Relaxed structures from a DFT study of the bcc W(110) / B20 CoSi(001) junction

They can include metastable forms and reference structures, such as a clean host or a free molecule. Learned potentials proposed many of the starting structures, and made any amorphous part.

The stack (30 Co, 30 Si and 40 W atoms), relaxed in r2SCAN under constraints:
100
Lattice="6.2678 0 0 -3.1339 9.1298 0 0 0 34" pbc="T T F"
W 1.567 0 6.5
W 4.701 0 6.5
W 0 2.282 6.5
W 3.134 2.282 6.5
W -1.567 4.565 6.5
W 1.567 4.565 6.5
W 0 6.847 6.5
W 3.134 6.847 6.5
W 0 0 8.734
W 3.134 0 8.734
W 1.567 2.282 8.734
W 4.701 2.282 8.734
W 0 4.565 8.734
W 3.134 4.565 8.734
W -1.567 6.847 8.734
W 1.567 6.847 8.734
W 0 2.293 10.963
W 3.133 2.284 10.965
W 1.563 4.565 10.986
W 4.699 4.568 10.983
W 0 6.838 10.979
W 3.135 6.835 10.972
W -1.571 9.127 10.96
W 1.564 9.125 10.958
W -3.12 9.122 13.133
W 3.123 0.002 13.177
W 1.576 2.289 13.204
W 4.705 2.289 13.168
W 3.122 4.571 13.223
W -1.557 6.835 13.214
W 1.542 6.837 13.211
W 0.009 4.552 13.252
W 4.684 0.022 15.287
W 0.023 2.198 15.382
W 3.195 2.273 15.409
W 4.647 4.544 15.431
W 3.106 6.91 15.353
W -1.595 9.122 15.417
W 1.563 4.554 15.572
W -0.031 6.865 15.551
Co 3.075 0.036 17.352
Si 1.881 2.246 17.431
Co -0.131 3.266 17.532
Co 3.032 5.99 17.541
Si 2.118 8.149 17.474
Si -0.94 5.334 17.612
Si 4.642 1.598 17.704
Si -1.699 7.693 17.881
Co 0.544 0.654 18.228
Co 3.666 3.656 18.206
Si 1.43 4.693 18.293
Co 0.536 6.824 18.38
Co 1.434 9.013 19.523
Si 2.425 0.713 19.57
Co 1.413 2.854 19.612
Co -1.723 5.952 19.63
Si -0.787 3.75 19.678
Si 2.415 6.814 19.67
Si -0.164 1.297 20.396
Si 2.997 4.332 20.409
Si -0.164 7.411 20.45
Co 3.874 2.236 20.52
Co 0.756 5.286 20.532
Co -2.372 8.345 20.511
Co 3.005 0.097 21.779
Si 2.006 2.242 21.827
Co -0.139 3.127 21.794
Si -1.126 5.297 21.836
Co 2.994 6.175 21.796
Si 2.013 8.352 21.814
Si 4.559 1.681 22.643
Si -1.709 7.775 22.642
Co 0.504 0.738 22.698
Co 3.639 3.781 22.701
Si 1.428 4.724 22.651
Co 0.51 6.831 22.696
Si 2.403 0.723 24.023
Co 1.417 2.882 23.982
Si -0.731 3.767 24.023
Co -1.717 5.926 23.982
Si 2.403 6.81 24.023
Co 1.417 8.969 23.982
Si -0.147 1.295 24.846
Si 2.987 4.339 24.846
Si -0.147 7.382 24.846
Co 3.907 2.243 24.899
Co 0.773 5.286 24.899
Co -2.361 8.33 24.899
Co 2.997 0.092 26.179
Si 2.012 2.252 26.22
Co -0.136 3.136 26.179
Si -1.122 5.295 26.22
Co 2.997 6.179 26.179
Si 2.012 8.338 26.22
Si 4.562 1.679 27.043
Si 1.428 4.723 27.043
Si -1.706 7.766 27.043
Co 0.508 0.732 27.096
Co 3.642 3.775 27.096
Co 0.508 6.818 27.096

The stack (30 Co, 30 Si and 40 W atoms), relaxed in r2SCAN under constraints:
100
Lattice="6.2678 0 0 -3.1339 9.1298 0 0 0 34" pbc="T T F"
W 1.567 0 6.5
W 4.701 0 6.5
W 0 2.282 6.5
W 3.134 2.282 6.5
W -1.567 4.565 6.5
W 1.567 4.565 6.5
W 0 6.847 6.5
W 3.134 6.847 6.5
W 0 0 8.734
W 3.134 0 8.734
W 1.567 2.282 8.734
W 4.701 2.282 8.734
W 0 4.565 8.734
W 3.134 4.565 8.734
W -1.567 6.847 8.734
W 1.567 6.847 8.734
W 1.564 0.014 10.964
W 4.697 0.003 10.966
W -0.004 2.285 10.982
W 3.128 2.286 10.986
W 1.566 4.557 10.979
W 4.7 4.555 10.973
W -0.004 6.847 10.96
W 3.129 6.845 10.962
W -1.556 6.845 13.134
W 0.007 0.013 13.174
W 3.14 0.011 13.202
W 4.685 2.292 13.22
W 0.012 4.55 13.207
W 3.108 4.555 13.217
W 1.559 6.849 13.181
W 1.572 2.272 13.261
W -1.571 4.633 15.344
W 3.132 6.878 15.309
W -0.112 2.268 15.444
W -0.042 6.843 15.389
W -1.549 9.063 15.406
W 1.616 9.11 15.39
W 3.108 2.278 15.6
W 1.555 4.586 15.552
Co 1.49 6.848 17.355
Si 0.311 8.99 17.432
Co 4.585 3.674 17.547
Si 3.613 5.782 17.467
Co 1.413 0.922 17.564
Si 0.576 2.997 17.642
Si -0.156 5.364 17.737
Si 3.032 8.398 17.723
Co 5.164 1.302 18.172
Co -1.149 7.478 18.181
Si 3.053 2.262 18.308
Co 2.067 4.464 18.365
Co 1.247 8.324 19.52
Co 4.408 5.283 19.565
Si 2.116 0.114 19.689
Co 1.245 2.291 19.712
Si -0.96 3.151 19.716
Si 2.135 6.252 19.684
Si 5.944 0.679 20.344
Si -0.312 6.793 20.337
Co 3.723 1.625 20.521
Si 2.838 3.767 20.463
Co -2.539 7.709 20.53
Co 0.591 4.7 20.582
Co -0.295 2.489 21.831
Co 2.851 5.566 21.838
Si 1.852 7.724 21.834
Co -0.278 8.587 21.808
Si 1.86 1.615 21.879
Si -1.278 4.68 21.855
Co 0.356 0.103 22.726
Si 4.415 1.042 22.67
Co 3.496 3.149 22.723
Si 1.274 4.099 22.678
Co 0.362 6.21 22.727
Si -1.848 7.141 22.663
Co 1.263 2.251 24.013
Co 4.397 5.295 24.013
Co 1.263 8.338 24.013
Si 2.248 0.092 24.054
Si -0.886 3.135 24.054
Si 2.248 6.179 24.054
Si 5.966 0.664 24.876
Co 3.752 1.612 24.93
Si 2.832 3.708 24.876
Co 0.618 4.655 24.93
Si -0.302 6.751 24.876
Co -2.516 7.698 24.93
Co -0.291 2.504 26.21
Co 2.843 5.548 26.21
Co -0.291 8.591 26.21
Si 1.858 1.62 26.251
Si -1.276 4.664 26.251
Si 1.858 7.707 26.251
Co 0.354 0.101 27.127
Si 4.408 1.048 27.073
Co 3.488 3.144 27.127
Si 1.274 4.091 27.073
Co 0.354 6.187 27.127
Si -1.86 7.135 27.073

The stack (29 Co, 29 Si and 40 W atoms), relaxed in r2SCAN under constraints:
98
Lattice="6.2678 0 0 -3.1339 9.1298 0 0 0 34" pbc="T T F"
W 1.567 0 6.5
W 4.701 0 6.5
W 0 2.282 6.5
W 3.134 2.282 6.5
W -1.567 4.565 6.5
W 1.567 4.565 6.5
W 0 6.847 6.5
W 3.134 6.847 6.5
W 0 0 8.734
W 3.134 0 8.734
W 1.567 2.282 8.734
W 4.701 2.282 8.734
W 0 4.565 8.734
W 3.134 4.565 8.734
W -1.567 6.847 8.734
W 1.567 6.847 8.734
W 1.563 0.001 10.98
W 0.002 2.274 10.968
W 3.137 2.275 10.978
W 1.559 4.564 10.959
W 4.697 4.567 10.963
W 3.134 6.849 10.973
W 0 6.858 10.969
W 1.565 9.125 10.982
W 1.584 2.265 13.208
W 4.681 2.266 13.185
W 0.014 4.558 13.152
W 3.121 4.566 13.174
W -1.567 6.868 13.199
W 1.563 6.854 13.216
W -3.124 9.128 13.216
W -0.003 9.117 13.246
W 4.674 4.582 15.253
W 0.019 2.281 15.371
W 1.538 4.579 15.414
W 3.187 6.837 15.439
W 1.543 9.112 15.429
W 3.14 2.265 15.481
W -0.013 6.798 15.466
W -1.568 9.112 15.569
Co 3.11 4.444 17.256
Si 1.64 7.063 17.348
Si -1.021 3.485 17.37
Co 0.087 8.995 17.439
Si 5.876 0.926 17.497
Si 1.516 2.806 17.539
Si -1.572 6.063 17.609
Co 0.586 5.088 18.006
Co -2.484 8.104 17.958
Co 3.753 2.038 18.175
Co 1.318 1.213 19.215
Co 4.57 4.265 19.373
Si 2.408 5.162 19.366
Si -0.753 8.172 19.41
Co 1.383 7.303 19.468
Si 5.457 2.092 19.594
Si 2.975 8.735 20.144
Si 2.906 2.647 20.183
Si -0.137 5.704 20.17
Co 3.849 0.544 20.329
Co 0.751 3.583 20.286
Co 3.907 6.647 20.277
Co 2.998 4.489 21.541
Si 1.993 0.551 21.593
Co -0.12 1.421 21.593
Si -1.12 3.629 21.621
Si 2.021 6.639 21.609
Co -0.146 7.529 21.572
Si 1.433 3.04 22.423
Si -1.71 6.076 22.415
Si 1.426 9.112 22.428
Co 3.639 2.096 22.466
Co 0.51 5.133 22.473
Co -2.626 8.169 22.475
Co 1.417 1.188 23.761
Si 5.536 2.072 23.802
Co 4.551 4.232 23.761
Si 2.402 5.116 23.802
Co 1.417 7.275 23.761
Si -0.732 8.159 23.802
Si 2.986 2.645 24.624
Si -0.148 5.688 24.624
Si 2.986 8.731 24.624
Co 3.906 0.549 24.678
Co 0.772 3.592 24.678
Co 3.906 6.635 24.678
Si 2.012 0.557 25.999
Co -0.137 1.441 25.958
Si -1.122 3.601 25.999
Co 2.997 4.485 25.958
Si 2.012 6.644 25.999
Co -0.137 7.528 25.958
Si 1.428 3.028 26.821
Si -1.706 6.072 26.821
Si 1.428 9.115 26.821
Co 3.642 2.081 26.875
Co 0.508 5.124 26.875
Co -2.626 8.167 26.875

The stack (30 Co, 30 Si and 40 W atoms, net moment 0.5 μB), relaxed in r2SCAN under constraints:
100
Lattice="6.2678 0 0 -3.1339 9.1298 0 0 0 34" pbc="T T F"
W 1.567 0 6.5
W 4.701 0 6.5
W 0 2.282 6.5
W 3.134 2.282 6.5
W -1.567 4.565 6.5
W 1.567 4.565 6.5
W 0 6.847 6.5
W 3.134 6.847 6.5
W 0 0 8.734
W 3.134 0 8.734
W 1.567 2.282 8.734
W 4.701 2.282 8.734
W 0 4.565 8.734
W 3.134 4.565 8.734
W -1.567 6.847 8.734
W 1.567 6.847 8.734
W -0.001 2.296 10.964
W 3.133 2.287 10.965
W -1.568 4.57 10.984
W 1.563 4.568 10.987
W 0 6.839 10.98
W 3.135 6.837 10.973
W -1.57 9.129 10.961
W 1.564 9.127 10.959
W -3.122 9.127 13.132
W 3.12 0.005 13.177
W 1.575 2.295 13.202
W 4.705 2.293 13.167
W 3.123 4.577 13.224
W -1.557 6.838 13.215
W 1.542 6.842 13.212
W 0.009 4.557 13.256
W 4.686 0.026 15.29
W 1.541 0 15.409
W 0.022 2.208 15.384
W 3.189 2.28 15.404
W 4.647 4.547 15.441
W 3.11 6.915 15.354
W 1.563 4.565 15.579
W -0.03 6.876 15.554
Co 3.08 0.04 17.371
Si 1.869 2.249 17.424
Co 3.041 5.994 17.549
Si 2.128 8.159 17.475
Si 4.667 1.6 17.641
Co -0.126 3.282 17.554
Si -0.933 5.352 17.621
Si -1.695 7.699 17.868
Co 3.663 3.657 18.221
Co 0.554 0.657 18.266
Si 1.426 4.718 18.306
Co 0.541 6.847 18.398
Co 1.458 9.043 19.529
Si 2.443 0.74 19.584
Co 1.444 2.882 19.625
Co -1.717 5.976 19.647
Si -0.773 3.783 19.695
Si 2.422 6.832 19.68
Si -0.152 1.329 20.418
Si 3.005 4.368 20.438
Co 3.872 2.272 20.545
Si -0.155 7.434 20.468
Co -2.38 8.372 20.53
Co 0.765 5.317 20.558
Co 3.015 0.122 21.794
Co -0.133 3.151 21.811
Co 3.004 6.208 21.821
Si 2.019 8.379 21.841
Si 2.011 2.271 21.857
Si -1.118 5.327 21.86
Co 0.511 0.763 22.729
Si 4.568 1.71 22.668
Co 3.651 3.812 22.731
Si 1.435 4.754 22.678
Co 0.515 6.865 22.728
Si -1.7 7.803 22.665
Co 1.418 2.914 24.017
Co -1.716 5.958 24.017
Co 1.418 9.001 24.017
Si 2.404 0.755 24.058
Si -0.73 3.799 24.058
Si 2.404 6.842 24.058
Si -0.146 1.327 24.881
Co 3.907 2.275 24.934
Si 2.987 4.371 24.881
Co 0.774 5.318 24.934
Si -0.146 7.414 24.881
Co -2.36 8.362 24.934
Co 2.998 0.124 26.214
Co -0.136 3.168 26.214
Co 2.998 6.211 26.214
Si 2.013 2.284 26.256
Si -1.121 5.327 26.256
Si 2.013 8.37 26.256
Co 0.509 0.764 27.131
Si 4.563 1.711 27.078
Co 3.643 3.807 27.131
Si 1.429 4.755 27.078
Co 0.509 6.85 27.131
Si -1.705 7.798 27.078

One of the parted halves (40 W atoms), relaxed in r2SCAN with the first 16 atoms held:
40
Lattice="6.2678 0 0 -3.1339 9.1298 0 0 0 34" pbc="T T F"
W 1.567 0 6.5
W 4.701 0 6.5
W 0 2.282 6.5
W 3.134 2.282 6.5
W -1.567 4.565 6.5
W 1.567 4.565 6.5
W 0 6.847 6.5
W 3.134 6.847 6.5
W 0 0 8.734
W 3.134 0 8.734
W 1.567 2.282 8.734
W 4.701 2.282 8.734
W 0 4.565 8.734
W 3.134 4.565 8.734
W -1.567 6.847 8.734
W 1.567 6.847 8.734
W 1.567 0 10.969
W 4.701 0 10.969
W 0 2.282 10.969
W 3.134 2.282 10.969
W -1.567 4.565 10.969
W 1.567 4.565 10.969
W 0 6.847 10.969
W 3.134 6.847 10.969
W 0 0 13.211
W 3.134 0 13.211
W 1.567 2.282 13.21
W 4.701 2.282 13.211
W 0 4.565 13.211
W 3.134 4.565 13.211
W -1.567 6.847 13.21
W 1.567 6.847 13.211
W 1.567 0 15.358
W 4.701 -0.001 15.358
W 0 2.282 15.358
W 3.134 2.283 15.358
W -1.567 4.565 15.357
W 1.566 4.565 15.358
W -0.001 6.847 15.358
W 3.134 6.847 15.358

One of the parted halves (30 Co and 30 Si atoms), relaxed in r2SCAN with the first 24 atoms held:
60
Lattice="6.2678 0 0 -3.1339 9.1298 0 0 0 34" pbc="T T F"
Co 1.418 2.914 24.017
Co -1.716 5.958 24.017
Co 1.418 9.001 24.017
Si 2.404 0.755 24.058
Si -0.73 3.799 24.058
Si 2.404 6.842 24.058
Si -0.146 1.327 24.881
Co 3.907 2.275 24.934
Si 2.987 4.371 24.881
Co 0.774 5.318 24.934
Si -0.146 7.414 24.881
Co -2.36 8.362 24.934
Co 2.998 0.124 26.214
Co -0.136 3.168 26.214
Co 2.998 6.211 26.214
Si 2.013 2.284 26.256
Si -1.121 5.327 26.256
Si 2.013 8.37 26.256
Co 0.509 0.764 27.131
Si 4.563 1.711 27.078
Co 3.643 3.807 27.131
Si 1.429 4.755 27.078
Co 0.509 6.85 27.131
Si -1.705 7.798 27.078
Si 2.046 2.212 17.52
Si -1.086 5.254 17.52
Si 2.047 8.298 17.52
Co 3.032 0.12 17.562
Co -0.102 3.164 17.562
Co 3.032 6.207 17.563
Si 4.568 1.678 18.134
Si 1.435 4.721 18.133
Si -1.699 7.765 18.134
Co 0.493 0.726 18.366
Co 3.627 3.769 18.366
Co 0.493 6.811 18.367
Si 2.403 0.748 19.656
Co 1.429 2.913 19.651
Si -0.731 3.791 19.656
Co -1.704 5.956 19.651
Si 2.403 6.835 19.657
Co 1.429 8.999 19.651
Si -0.153 1.334 20.47
Co 3.893 2.266 20.538
Si 2.98 4.378 20.47
Co 0.76 5.31 20.538
Si -0.153 7.421 20.47
Co -2.374 8.353 20.538
Co 2.996 0.128 21.827
Co -0.138 3.17 21.827
Co 2.996 6.214 21.827
Si 2.01 2.283 21.862
Si -1.124 5.326 21.862
Si 2.01 8.37 21.862
Co 0.505 0.767 22.731
Si 4.56 1.715 22.678
Co 3.639 3.811 22.731
Si 1.426 4.758 22.678
Co 0.505 6.854 22.731
Si -1.708 7.801 22.678

One of the parted halves (30 Co and 30 Si atoms, net moment 2.4 μB), relaxed in r2SCAN with the first 24 atoms held:
60
Lattice="6.2678 0 0 -3.1339 9.1298 0 0 0 34" pbc="T T F"
Co 1.418 2.914 24.017
Co -1.716 5.958 24.017
Co 1.418 9.001 24.017
Si 2.404 0.755 24.058
Si -0.73 3.799 24.058
Si 2.404 6.842 24.058
Si -0.146 1.327 24.881
Co 3.907 2.275 24.934
Si 2.987 4.371 24.881
Co 0.774 5.318 24.934
Si -0.146 7.414 24.881
Co -2.36 8.362 24.934
Co 2.998 0.124 26.214
Co -0.136 3.168 26.214
Co 2.998 6.211 26.214
Si 2.013 2.284 26.256
Si -1.121 5.327 26.256
Si 2.013 8.37 26.256
Co 0.509 0.764 27.131
Si 4.563 1.711 27.078
Co 3.643 3.807 27.131
Si 1.429 4.755 27.078
Co 0.509 6.85 27.131
Si -1.705 7.798 27.078
Si 2.039 8.31 17.45
Co 3.038 0.1 17.5
Si 2.034 2.22 17.453
Co -0.102 3.137 17.494
Si -1.083 5.26 17.461
Co 3.039 6.182 17.494
Si 4.564 1.656 18.068
Si 1.428 4.698 18.05
Si -1.703 7.742 18.061
Co 0.521 0.719 18.357
Co 3.643 3.761 18.358
Co 0.528 6.802 18.357
Si 2.412 0.749 19.632
Co 1.44 2.937 19.634
Si -0.727 3.801 19.622
Co -1.695 5.968 19.621
Si 2.412 6.837 19.632
Co 1.443 9.009 19.626
Si -0.147 1.332 20.449
Si -0.143 7.427 20.448
Co 3.879 2.28 20.529
Si 2.992 4.392 20.452
Co 0.749 5.306 20.534
Co -2.38 8.355 20.526
Co 3.002 0.123 21.808
Co -0.131 3.165 21.786
Co 3.003 6.211 21.812
Si 2.017 2.283 21.864
Si -1.121 5.333 21.851
Si 2.014 8.366 21.855
Co 0.512 0.767 22.722
Si 4.568 1.709 22.667
Co 3.663 3.811 22.722
Si 1.438 4.757 22.676
Co 0.512 6.855 22.726
Si -1.701 7.799 22.668
